Relaxed structures: P63/mmc Ti2GaN(0001) on P-3m1 La2O2S(0001)

7 cells of Ti2GaN(0001) on 4 of La2O2S(0001), with [1-540] along [11-20]; the film is strained by +2.1% and +2.1% in the plane and −1.1% along its normal. The learned potential PET-MAD placed the film on the substrate, for up to three pairs of terminations. DFT then relaxed up to 6 Å on each side of the interface, with the rest of the substrate held and the rest of the film rigid, and the same atoms of each slab alone.

The interface (14 Ga, 24 La, 14 N, 24 O, 12 S and 28 Ti atoms), relaxed in r2SCAN+rVV10:
116
Lattice="8.0848 0 0 -4.0424 7.0017 0 0 0 46.08" pbc="T T F"
O -0.005 2.33 7.072
O 4.037 2.33 7.072
O -2.026 5.831 7.072
O 2.016 5.831 7.072
La 2.015 1.164 7.64
La 6.057 1.164 7.64
La -0.006 4.665 7.64
La 4.036 4.665 7.64
S 4.037 0.001 9.608
S 8.08 0.001 9.608
S 2.016 3.501 9.608
S 6.059 3.501 9.608
La -0.007 2.331 11.565
La 4.035 2.331 11.565
La -2.028 5.832 11.565
La 2.014 5.832 11.565
O 2.021 1.167 12.197
O 6.064 1.167 12.197
O 0 4.668 12.197
O 4.042 4.668 12.197
O 0 2.334 13.977
O 4.042 2.334 13.977
O -2.021 5.835 13.977
O 2.021 5.835 13.977
La 2.021 1.167 14.612
La 6.064 1.167 14.612
La 0 4.668 14.612
La 4.042 4.668 14.612
S 0 0 16.553
S 4.042 0 16.553
S -2.021 3.501 16.553
S 2.021 3.501 16.553
La 0 2.334 18.494
La 4.042 2.334 18.494
La -2.021 5.835 18.494
La 2.021 5.835 18.494
O 2.021 1.167 19.128
O 6.064 1.167 19.128
O 0 4.668 19.128
O 4.042 4.668 19.128
O 0 2.334 20.909
O 4.042 2.334 20.909
O -2.021 5.835 20.909
O 2.021 5.835 20.909
La 2.025 1.158 21.535
La 6.068 1.176 21.535
La 0.002 4.671 21.539
La 4.035 4.671 21.535
S 4.124 0.025 23.477
S 2.004 3.42 23.493
S 6.014 3.549 23.491
S -4.036 6.994 23.537
La 4.054 2.329 25.309
La -0.123 2.396 25.313
La 2.019 5.677 25.315
La -1.87 5.923 25.303
O -0.009 4.649 25.996
O 2.784 0.984 26.883
O 5.86 2.011 26.884
O 3.439 4.077 26.886
Ti -0.003 4.683 28.001
Ti 4.658 0.702 28.14
Ti 5.155 3.718 28.148
Ti -0.67 1.665 28.223
Ti 2.298 2.644 28.156
Ti 2.942 5.614 28.221
Ti -2.284 6.778 28.213
N 6.331 0.319 29.308
N 1.128 1.372 29.317
N 4.04 2.351 29.273
N -1.155 3.373 29.261
N 1.702 4.35 29.262
N 4.639 5.356 29.313
N -0.571 6.336 29.26
Ti -0.006 0.017 30.421
Ti 2.878 1.018 30.429
Ti 5.765 2.014 30.424
Ti 0.572 3.033 30.391
Ti 3.451 4.012 30.427
Ti -1.734 5 30.384
Ti 1.128 6.016 30.382
Ga 4.613 0.676 32.544
Ga -0.584 1.676 32.544
Ga 2.303 2.676 32.544
Ga 5.191 3.676 32.544
Ga -0.007 4.676 32.544
Ga 2.881 5.677 32.544
Ga -2.317 6.677 32.544
Ti 8.072 0.006 34.664
Ti 2.875 1.006 34.664
Ti 5.762 2.007 34.664
Ti 0.565 3.007 34.664
Ti 3.452 4.007 34.664
Ti -1.745 5.007 34.664
Ti 1.142 6.008 34.664
N 6.341 0.339 35.792
N 1.143 1.339 35.792
N 4.031 2.34 35.792
N -1.167 3.34 35.792
N 1.721 4.34 35.792
N 4.608 5.34 35.792
N -0.589 6.34 35.792
Ti 4.61 0.67 36.923
Ti -0.588 1.671 36.923
Ti 2.3 2.671 36.923
Ti 5.187 3.671 36.923
Ti -0.01 4.671 36.923
Ti 2.877 5.671 36.923
Ti -2.32 6.672 36.923
Ga 8.08 0 39.06
Ga 2.883 1 39.06
Ga 5.77 2 39.06
Ga 0.573 3 39.06
Ga 3.46 4.001 39.06
Ga -1.737 5.001 39.06
Ga 1.15 6.001 39.06

The strained slab of P63/mmc Ti2GaN(0001) alone (14 Ga, 14 N and 28 Ti atoms), relaxed in r2SCAN+rVV10:
56
Lattice="8.0848 0 0 -4.0424 7.0017 0 0 0 24" pbc="T T F"
Ti 4.619 0.688 6.544
Ti -0.579 1.688 6.544
Ti 2.309 2.688 6.544
Ti 5.196 3.688 6.544
Ti -0.001 4.689 6.544
Ti 2.886 5.689 6.544
Ti -2.311 6.689 6.544
N 6.36 0.349 7.645
N 1.162 1.349 7.645
N 4.05 2.349 7.645
N -1.147 3.35 7.645
N 1.74 4.35 7.645
N 4.627 5.35 7.645
N -0.57 6.35 7.645
Ti 0.013 0.014 8.774
Ti 2.9 1.015 8.774
Ti 5.788 2.015 8.774
Ti 0.59 3.015 8.774
Ti 3.478 4.015 8.774
Ti -1.72 5.015 8.774
Ti 1.168 6.016 8.774
Ga 4.629 0.679 10.913
Ga -0.569 1.679 10.913
Ga 2.319 2.68 10.913
Ga 5.206 3.68 10.913
Ga 0.009 4.68 10.913
Ga 2.896 5.68 10.913
Ga -2.301 6.681 10.913
Ti 0.003 0.01 13.033
Ti 2.89 1.01 13.033
Ti 5.778 2.01 13.033
Ti 0.58 3.01 13.033
Ti 3.468 4.011 13.033
Ti -1.73 5.011 13.033
Ti 1.158 6.011 13.033
N 6.356 0.343 14.161
N 1.159 1.343 14.161
N 4.046 2.343 14.161
N -1.151 3.343 14.161
N 1.736 4.344 14.161
N 4.624 5.344 14.161
N -0.574 6.344 14.161
Ti 4.625 0.674 15.292
Ti -0.572 1.674 15.292
Ti 2.315 2.674 15.292
Ti 5.203 3.675 15.292
Ti 0.005 4.675 15.292
Ti 2.893 5.675 15.292
Ti -2.305 6.675 15.292
Ga 0.011 0.003 17.429
Ga 2.898 1.004 17.429
Ga 5.786 2.004 17.429
Ga 0.589 3.004 17.429
Ga 3.476 4.004 17.429
Ga -1.722 5.005 17.429
Ga 1.166 6.005 17.429

The interface (14 Ga, 24 La, 14 N, 24 O, 12 S and 28 Ti atoms), relaxed in r2SCAN+rVV10:
116
Lattice="8.0848 0 0 -4.0424 7.0017 0 0 0 46.08" pbc="T T F"
O -0.005 2.33 7.063
O 4.037 2.33 7.063
O -2.026 5.831 7.063
O 2.016 5.831 7.063
La 2.015 1.164 7.631
La 6.057 1.164 7.631
La -0.006 4.665 7.631
La 4.036 4.665 7.631
S 4.037 0.001 9.598
S 8.08 0.001 9.598
S 2.016 3.501 9.598
S 6.059 3.501 9.598
La -0.007 2.331 11.556
La 4.035 2.331 11.556
La -2.028 5.832 11.556
La 2.014 5.832 11.556
O 2.021 1.167 12.188
O 6.064 1.167 12.188
O 0 4.668 12.188
O 4.042 4.668 12.188
O 0 2.334 13.968
O 4.042 2.334 13.968
O -2.021 5.835 13.968
O 2.021 5.835 13.968
La 2.021 1.167 14.602
La 6.064 1.167 14.602
La 0 4.668 14.602
La 4.042 4.668 14.602
S 0 0 16.544
S 4.042 0 16.544
S -2.021 3.501 16.544
S 2.021 3.501 16.544
La 0 2.334 18.485
La 4.042 2.334 18.485
La -2.021 5.835 18.485
La 2.021 5.835 18.485
O 2.021 1.167 19.119
O 6.064 1.167 19.119
O 0 4.668 19.119
O 4.042 4.668 19.119
O 0 2.334 20.899
O 4.042 2.334 20.899
O -2.021 5.835 20.899
O 2.021 5.835 20.899
La 2.021 1.167 21.547
La 6.062 1.162 21.531
La 0.004 4.669 21.531
La 4.039 4.671 21.531
S -2.021 3.499 23.479
S 2.032 3.614 23.474
S 0.094 6.934 23.472
S 3.936 6.951 23.474
O 2.02 1.163 25.365
La 0.089 2.337 25.382
La 4.001 2.251 25.373
La -2.073 5.908 25.377
La 2.017 5.829 25.473
O 6.183 1.284 26.178
O 4.101 4.486 26.175
O -0.157 4.722 26.158
Ga 6.276 1.415 28.101
Ga 4.17 4.33 28.098
Ga -0.323 4.781 28.082
Ga 0.823 0.056 28.246
Ga 3.561 0.695 28.24
Ga 1.644 2.777 28.231
Ga 2.057 5.837 28.468
Ti 4.862 2.185 30.266
Ti -0.273 3.145 30.262
Ti -2.561 5.221 30.271
Ti 7.222 0.174 30.395
Ti 2.016 1.191 30.421
Ti 2.591 4.195 30.401
Ti 0.294 6.192 30.384
N -2.026 3.518 31.386
N 5.464 0.544 31.472
N 0.282 1.535 31.492
N 3.181 2.528 31.491
N 0.852 4.499 31.472
N 3.777 5.525 31.474
N -1.45 6.517 31.486
Ti 3.758 0.869 32.593
Ti 6.627 1.886 32.565
Ti 1.426 2.872 32.598
Ti 4.35 3.869 32.57
Ti -0.881 4.846 32.57
Ti 2.018 5.868 32.602
Ti -3.177 6.853 32.6
Ga 7.21 0.193 34.718
Ga 2.013 1.193 34.718
Ga 4.9 2.194 34.718
Ga -0.297 3.194 34.718
Ga 2.59 4.194 34.718
Ga -2.607 5.194 34.718
Ga 0.281 6.195 34.718
Ti 3.743 0.861 36.844
Ti 6.63 1.861 36.844
Ti 1.433 2.862 36.844
Ti 4.321 3.862 36.844
Ti -0.877 4.862 36.844
Ti 2.01 5.862 36.844
Ti -3.187 6.863 36.844
N 5.474 0.53 37.955
N 0.277 1.53 37.955
N 3.164 2.53 37.955
N -2.033 3.531 37.955
N 0.854 4.531 37.955
N 3.742 5.531 37.955
N -1.456 6.531 37.955
Ti 7.206 0.192 39.06
Ti 2.009 1.193 39.06
Ti 4.896 2.193 39.06
Ti -0.301 3.193 39.06
Ti 2.586 4.193 39.06
Ti -2.611 5.194 39.06
Ti 0.276 6.194 39.06

The strained slab of P63/mmc Ti2GaN(0001) alone (14 Ga, 14 N and 28 Ti atoms), relaxed in r2SCAN+rVV10:
56
Lattice="8.0848 0 0 -4.0424 7.0017 0 0 0 24" pbc="T T F"
Ga 3.773 0.836 6.581
Ga 6.661 1.837 6.581
Ga 1.464 2.837 6.581
Ga 4.351 3.837 6.581
Ga -0.846 4.837 6.581
Ga 2.041 5.838 6.581
Ga -3.156 6.838 6.581
Ti 7.217 0.178 8.703
Ti 2.019 1.179 8.703
Ti 4.907 2.179 8.703
Ti -0.29 3.179 8.703
Ti 2.597 4.179 8.703
Ti -2.6 5.18 8.703
Ti 0.287 6.18 8.703
N 5.489 0.513 9.848
N 0.291 1.513 9.848
N 3.178 2.513 9.848
N -2.019 3.514 9.848
N 0.869 4.514 9.848
N 3.756 5.514 9.848
N -1.441 6.514 9.848
Ti 3.762 0.853 10.959
Ti 6.65 1.853 10.959
Ti 1.452 2.853 10.959
Ti 4.34 3.854 10.959
Ti -0.858 4.854 10.959
Ti 2.03 5.854 10.959
Ti -3.167 6.854 10.959
Ga 7.222 0.178 13.089
Ga 2.024 1.179 13.089
Ga 4.912 2.179 13.089
Ga -0.285 3.179 13.089
Ga 2.602 4.179 13.089
Ga -2.595 5.18 13.089
Ga 0.292 6.18 13.089
Ti 3.755 0.846 15.214
Ti 6.642 1.847 15.214
Ti 1.445 2.847 15.214
Ti 4.332 3.847 15.214
Ti -0.865 4.847 15.214
Ti 2.022 5.848 15.214
Ti -3.175 6.848 15.214
N 5.486 0.515 16.326
N 0.288 1.515 16.326
N 3.176 2.515 16.326
N -2.022 3.516 16.326
N 0.866 4.516 16.326
N 3.753 5.516 16.326
N -1.444 6.516 16.326
Ti 7.218 0.178 17.43
Ti 2.02 1.178 17.43
Ti 4.908 2.178 17.43
Ti -0.29 3.178 17.43
Ti 2.598 4.178 17.43
Ti -2.6 5.179 17.43
Ti 0.288 6.179 17.43
